Relaxed surfaces of Ti3NbN4 (P63/mmc)

Miller indices refer to the conventional cell with roughly a = 3.0 Å, c = 20.5 Å. A slab's termination, or an adsorbate's site, needn't be the most stable one. Unless it was free, the lattice is the bulk crystal's, which may come from another functional.

A (10-10) slab (32 N, 8 Nb and 24 Ti atoms), relaxed in r2SCAN:
64
Lattice="2.993 0 0 0 20.1726 0 0 0 29.4679" pbc="T T F"
Nb 0 15.129 7.7
N 1.496 13.756 8.37
N 1.496 16.503 8.37
Ti 0 12.589 9.324
Ti 0 17.67 9.324
N 1.496 11.314 9.985
N 1.496 18.945 9.985
Nb 1.496 15.129 10.153
Ti 0 10.202 10.971
N 0 13.768 10.953
N 0 16.491 10.953
Ti 0 20.057 10.971
N 1.496 1.223 11.665
N 1.496 8.863 11.665
Ti 1.496 12.51 11.813
Ti 1.496 17.749 11.813
Ti 0 2.327 12.602
Ti 0 7.759 12.602
N 0 11.328 12.622
N 0 18.931 12.622
Nb 0 15.129 12.758
N 1.496 3.639 13.312
N 1.496 6.448 13.312
Ti 1.496 10.128 13.46
Ti 1.496 20.131 13.46
N 1.496 13.787 13.567
N 1.496 16.472 13.567
Nb 0 5.043 14.086
N 0 1.246 14.247
N 0 8.84 14.247
Ti 0 12.514 14.323
Ti 0 17.745 14.323
Ti 1.496 2.427 15.145
Ti 1.496 7.659 15.145
N 1.496 11.332 15.221
N 1.496 18.927 15.221
Nb 1.496 15.129 15.382
N 0 3.701 15.901
N 0 6.386 15.901
Ti 0 0.042 16.008
Ti 0 10.044 16.008
N 0 13.725 16.156
N 0 16.534 16.156
Nb 1.496 5.043 16.71
N 1.496 1.242 16.846
N 1.496 8.844 16.846
Ti 1.496 12.413 16.866
Ti 1.496 17.846 16.866
Ti 0 2.424 17.655
Ti 0 7.662 17.655
N 0 11.309 17.803
N 0 18.95 17.803
Ti 1.496 0.116 18.497
N 1.496 3.682 18.515
N 1.496 6.404 18.515
Ti 1.496 9.97 18.497
Nb 0 5.043 19.315
N 0 1.228 19.483
N 0 8.858 19.483
Ti 1.496 2.503 20.144
Ti 1.496 7.583 20.144
N 0 3.67 21.098
N 0 6.416 21.098
Nb 1.496 5.043 21.768

A (10-11) slab (32 N, 8 Nb and 24 Ti atoms), relaxed in r2SCAN with the first 37 atoms held:
64
Lattice="2.993 0 0 1.4965 20.3385 0 0 0 29.6032" pbc="T T F"
Ti 2.993 9.343 11.716
N 1.496 18.229 11.986
N 2.993 12.996 12.185
N 1.496 8.004 12.415
Ti 2.993 1.503 12.45
N 2.993 15.695 12.532
Ti 1.496 11.617 12.879
Ti 2.993 19.347 13.001
Ti 2.993 6.739 13.123
N 1.496 2.662 13.47
N 2.993 10.352 13.587
Ti 1.496 16.853 13.552
N 1.496 5.36 13.817
N 2.993 0.128 14.016
Nb 2.993 14.125 14.072
Ti 1.496 9.013 14.286
Nb 2.993 3.901 14.501
N 2.993 17.898 14.557
N 1.496 12.666 14.756
Ti 1.496 1.173 15.021
N 2.993 7.674 14.985
N 1.496 15.365 15.103
Ti 2.993 11.287 15.45
Ti 1.496 19.017 15.572
Ti 1.496 6.409 15.694
N 2.993 2.331 16.041
Ti 2.993 16.523 16.122
N 1.496 10.022 16.158
N 2.993 5.03 16.388
Nb 1.496 13.795 16.643
N 2.993 20.136 16.587
Ti 2.993 8.683 16.857
Nb 1.496 3.571 17.072
N 1.496 17.568 17.128
N 2.993 12.335 17.327
Ti 2.993 0.843 17.592
N 1.496 7.344 17.556
N 2.993 16.346 7.695
Ti 1.496 17.28 8.479
Nb 2.993 14.799 9.058
N 2.993 18.599 9.444
N 1.496 13.291 9.587
N 1.496 16.018 10.032
Ti 2.993 12.011 10.416
Ti 1.496 19.605 10.527
N 1.496 10.636 10.917
Ti 2.993 17.178 11.011
N 1.496 0.526 11.382
Nb 1.496 14.449 11.537
Ti 1.496 10.948 17.927
Ti 2.993 18.777 18.065
Ti 2.993 6.086 18.234
N 1.496 1.989 18.62
N 2.993 9.722 18.759
N 1.496 4.72 18.964
N 1.496 19.751 19.218
Ti 1.496 8.298 19.321
Nb 2.993 3.252 19.597
Ti 1.496 0.598 20.056
N 2.993 7.064 20.182
Ti 1.496 5.705 20.699
N 2.993 1.655 21.166
N 2.993 4.408 21.512
Nb 1.496 2.949 22.004

A (10-12) slab (40 N, 10 Nb and 30 Ti atoms), relaxed in r2SCAN:
80
Lattice="2.993 0 0 0 20.8281 0 0 0 31.6757" pbc="T T F"
N 0 15.845 7.72
Ti 1.496 16.679 8.612
Nb 0 14.176 8.914
N 1.496 12.622 9.255
N 0 17.859 9.713
Ti 0 11.267 9.92
N 1.496 15.257 10.025
N 1.496 9.862 10.258
Ti 1.496 18.735 10.892
Ti 0 8.539 10.954
Ti 0 16.271 11.125
N 1.496 7.064 11.309
Nb 1.496 13.536 11.348
N 0 12.004 11.777
N 0 19.869 11.859
Ti 0 5.732 11.959
N 1.496 17.248 12.213
N 1.496 4.295 12.257
Ti 1.496 10.557 12.324
N 0 14.653 12.503
N 0 9.225 12.843
Nb 0 2.867 12.946
Ti 1.496 20.778 12.957
Ti 1.496 7.846 13.334
Ti 0 18.233 13.347
Ti 1.496 15.714 13.607
Nb 0 12.916 13.828
N 0 6.417 13.851
N 0 1.009 14.128
Ti 1.496 5.024 14.333
N 1.496 11.4 14.305
N 1.496 19.272 14.414
Ti 0 9.937 14.785
N 0 16.595 14.753
N 0 3.614 14.912
N 1.496 14.032 14.986
N 1.496 8.594 15.343
Nb 1.496 2.075 15.358
Ti 0 20.214 15.507
Ti 0 7.188 15.838
Ti 1.496 17.602 15.838
Ti 0 14.991 16.168
N 1.496 5.783 16.333
Nb 1.496 12.302 16.317
N 1.496 0.344 16.69
N 0 10.762 16.764
Ti 0 4.44 16.891
N 0 18.61 16.923
Ti 1.496 9.353 17.342
N 1.496 15.933 17.261
N 1.496 2.977 17.37
N 0 13.368 17.548
Nb 0 1.461 17.847
N 0 7.96 17.825
Ti 1.496 19.491 18.068
Ti 1.496 6.531 18.341
Ti 0 16.971 18.329
Nb 0 11.51 18.73
Ti 1.496 14.427 18.718
N 0 5.152 18.832
N 0 20.552 19.173
Ti 1.496 3.819 19.352
N 1.496 10.082 19.418
N 1.496 17.957 19.463
Ti 0 8.645 19.717
N 0 15.336 19.817
N 0 2.373 19.898
Nb 1.496 0.841 20.328
N 1.496 7.313 20.366
Ti 0 18.934 20.55
Ti 0 5.838 20.721
Ti 1.496 16.47 20.784
N 1.496 4.514 21.418
N 1.496 19.948 21.651
Ti 0 3.109 21.756
N 0 17.346 21.963
N 1.496 1.755 22.42
Nb 0 0.201 22.762
Ti 1.496 18.526 23.064
N 0 19.36 23.955

A (10-13) slab (40 N, 10 Nb and 30 Ti atoms), relaxed in r2SCAN with the first 39 atoms held:
80
Lattice="2.993 0 0 1.4965 21.6194 0 0 0 29.5217" pbc="T T F"
N 2.993 8.081 11.982
N 2.993 13.522 12.227
Ti 1.496 6.615 12.342
N 1.496 16.113 12.3
N 2.993 18.736 12.385
N 1.496 21.327 12.458
N 2.993 5.148 12.703
Ti 1.496 3.75 13.09
N 2.993 2.246 13.436
Nb 2.993 11.631 13.35
Ti 1.496 14.404 13.493
Ti 2.993 16.958 13.552
Ti 1.496 19.512 13.61
N 1.496 10.051 13.667
Nb 1.496 0.666 13.753
Ti 2.993 8.547 14.013
N 1.496 7.149 14.4
N 1.496 12.59 14.646
N 2.993 15.18 14.718
Ti 2.993 5.682 14.761
N 1.496 17.803 14.803
N 2.993 20.394 14.876
N 1.496 4.215 15.121
Ti 2.993 2.818 15.509
Nb 1.496 10.699 15.769
N 1.496 1.314 15.855
Ti 2.993 13.472 15.912
Ti 1.496 16.026 15.97
Ti 2.993 18.58 16.029
N 2.993 9.118 16.085
Nb 1.496 21.353 16.172
Ti 1.496 7.614 16.432
N 2.993 6.217 16.819
N 2.993 11.657 17.064
N 1.496 14.248 17.137
Ti 1.496 4.75 17.179
N 2.993 16.871 17.222
N 1.496 19.462 17.295
N 2.993 3.283 17.54
N 2.993 15.186 7.56
Ti 1.496 15.978 8.436
Nb 2.993 13.437 8.634
N 1.496 11.869 8.808
Ti 2.993 18.725 8.936
Ti 2.993 10.424 9.309
N 1.496 8.985 9.486
N 1.496 14.424 9.833
N 2.993 17.03 9.841
N 1.496 19.672 9.916
Ti 2.993 7.588 10.037
N 1.496 6.071 10.245
Ti 2.993 4.669 10.755
N 1.496 3.208 10.922
Nb 1.496 12.55 10.968
Ti 2.993 15.358 11.028
N 2.993 10.966 11.23
Ti 1.496 17.859 11.17
Ti 2.993 20.447 11.162
Nb 2.993 1.699 11.434
Ti 1.496 9.451 11.607
Ti 1.496 1.912 17.912
Nb 2.993 9.663 18.081
N 2.993 0.408 18.297
Ti 1.496 12.537 18.415
Ti 1.496 17.679 18.41
N 1.496 8.157 18.595
Ti 2.993 15.051 18.553
Nb 2.993 20.45 18.559
Ti 2.993 6.694 18.767
N 1.496 5.295 19.277
N 2.993 13.284 19.331
Ti 2.993 3.781 19.485
N 1.496 16.007 19.625
N 2.993 18.587 19.646
N 1.496 2.384 20.035
Ti 2.993 0.941 20.222
N 2.993 21.125 20.721
Ti 2.993 17.03 20.904
Nb 1.496 19.542 20.888
N 1.496 17.725 21.879
